Relaxed structures: Be on CdS(000-1)

The contact is strained to fit the semiconductor's face, in one or more orientations, and the learned potential PET-MAD chose the terminations. DFT then relaxed each cell, with the semiconductor's middle held.

A periodic cell with two interfaces (Be98Cd27S34), relaxed in r2SCAN:
159
Lattice="8.3407 0 0 4.1703 7.2232 0 3.1684 -0.3745 38.7204" pbc="T T T"
Cd 2.085 1.204 1.277
Cd 6.255 1.204 1.277
Cd 4.17 4.816 1.277
Cd 8.341 4.816 1.277
S 4.17 0 2.111
S 8.341 0 2.111
S 6.255 3.612 2.111
S 10.426 3.612 2.111
Cd 4.17 0 4.666
Cd 8.341 0 4.666
Cd 6.255 3.612 4.666
Cd 10.426 3.612 4.666
S 2.085 1.204 5.5
S 6.255 1.204 5.5
S 4.17 4.816 5.5
S 8.341 4.816 5.5
Cd 6.246 1.196 8.001
Cd 2.155 1.208 8.081
Cd 8.306 4.735 8.079
Cd 4.117 4.875 8.079
S 4.231 -0.064 8.88
S 8.346 0.084 8.884
S 6.168 3.574 8.876
S 10.423 3.607 8.908
Be 10.416 3.602 11.036
Cd 4.572 -0.025 11.366
Cd 8.138 0.357 11.371
Cd 6.048 3.258 11.363
S 2.513 1.803 11.815
S 8.636 4.129 11.814
S 11.751 4.881 11.835
S 6.244 6.014 12.013
Be 9.743 1.437 13.528
Be 3.78 1.877 13.48
Be 8.066 3.002 13.474
Be 4.317 4.113 13.525
Be 8.866 5.302 13.513
Be 11.076 5.96 13.48
Be 5.305 0.253 13.613
Be 7.555 0.862 13.628
Be 5.904 2.483 13.619
Be 6.502 4.715 13.607
Be 4.997 6.462 13.602
Be 7.252 6.887 13.602
Be 1.785 0.108 15.319
Be 3.989 0.652 15.323
Be 6.247 1.195 15.308
Be 8.557 1.832 15.289
Be 10.77 2.351 15.341
Be 4.559 2.89 15.296
Be 6.895 3.438 15.328
Be 9.153 3.942 15.34
Be 11.338 4.528 15.345
Be 5.271 5.102 15.327
Be 7.553 5.614 15.319
Be 9.799 6.108 15.29
Be 12.033 6.723 15.318
Be 5.303 0.253 17.108
Be 7.552 0.839 17.101
Be 9.789 1.382 17.113
Be 3.692 1.918 17.107
Be 5.925 2.478 17.102
Be 8.172 3.041 17.111
Be 10.431 3.599 17.089
Be 4.331 4.165 17.103
Be 6.568 4.712 17.103
Be 8.83 5.258 17.096
Be 11.077 5.84 17.103
Be 13.316 6.383 17.103
Be 7.221 6.933 17.104
Be 1.762 0.092 18.882
Be 4.006 0.646 18.893
Be 6.248 1.199 18.882
Be 8.495 1.763 18.876
Be 10.746 2.317 18.892
Be 4.646 2.869 18.88
Be 6.896 3.426 18.888
Be 9.142 3.969 18.901
Be 11.377 4.531 18.9
Be 5.294 5.09 18.887
Be 7.537 5.638 18.893
Be 9.78 6.193 18.886
Be 12.029 6.755 18.879
Be 5.3 0.262 20.675
Be 7.545 0.827 20.653
Be 9.786 1.388 20.672
Be 3.697 1.94 20.674
Be 5.94 2.499 20.669
Be 8.187 3.05 20.675
Be 10.432 3.612 20.679
Be 4.332 4.166 20.674
Be 6.582 4.708 20.662
Be 8.831 5.264 20.669
Be 11.072 5.829 20.672
Be 13.313 6.378 20.667
Be 7.224 6.93 20.675
Be 10.109 0.11 22.43
Be 8.487 1.754 22.426
Be 4.655 2.882 22.433
Be 12.006 6.756 22.441
Be 4 0.676 22.473
Be 6.21 1.213 22.462
Be 10.752 2.312 22.453
Be 6.912 3.387 22.464
Be 9.129 3.954 22.514
Be 11.391 4.524 22.501
Be 5.338 5.079 22.452
Be 7.567 5.632 22.468
Be 9.765 6.191 22.476
Be 7.468 0.863 24.144
Be 9.72 1.505 24.237
Be 6.672 4.654 24.222
Be 13.266 6.334 24.181
Be 7.309 6.912 24.226
Be 3.752 2.041 24.257
Be 5.945 2.517 24.294
Be 10.432 3.605 24.343
Be 12.724 4.2 24.273
Be 8.837 5.245 24.342
Be 11.098 5.831 24.312
Be 5.282 0.29 24.354
Be 8.14 3.026 24.36
S 10.108 0.08 25.807
Be 7.532 1.411 26.221
Be 4.529 3.051 26.199
Be 12.834 5.734 26.228
Be 9.947 6.224 26.23
Be 3.805 0.387 26.334
Be 10.151 2.315 26.274
Be 7.533 4.434 26.491
S 5.588 4.37 27.329
S 11.519 6.895 27.327
S 8.472 2.795 27.376
S 11.761 2.027 27.539
S 8.427 5.999 27.522
Cd 5.163 3.413 29.749
Cd 9.302 3.108 29.858
Cd 7.553 6.84 29.897
Cd 11.516 6.852 29.902
S 11.354 4.43 30.645
S 9.527 0.708 30.652
S 5.35 0.999 30.667
S 7.312 4.438 30.719
Cd 5.254 0.829 33.22
Cd 9.424 0.829 33.22
Cd 7.339 4.441 33.22
Cd 11.509 4.441 33.22
S 5.254 3.237 34.054
S 9.424 3.237 34.054
S 7.339 6.849 34.054
S 11.509 6.849 34.054
Cd 5.254 3.237 36.609
Cd 9.424 3.237 36.609
Cd 7.339 6.849 36.609
Cd 11.509 6.849 36.609
S 5.254 0.829 37.443
S 9.424 0.829 37.443
S 7.339 4.441 37.443
S 11.509 4.441 37.443
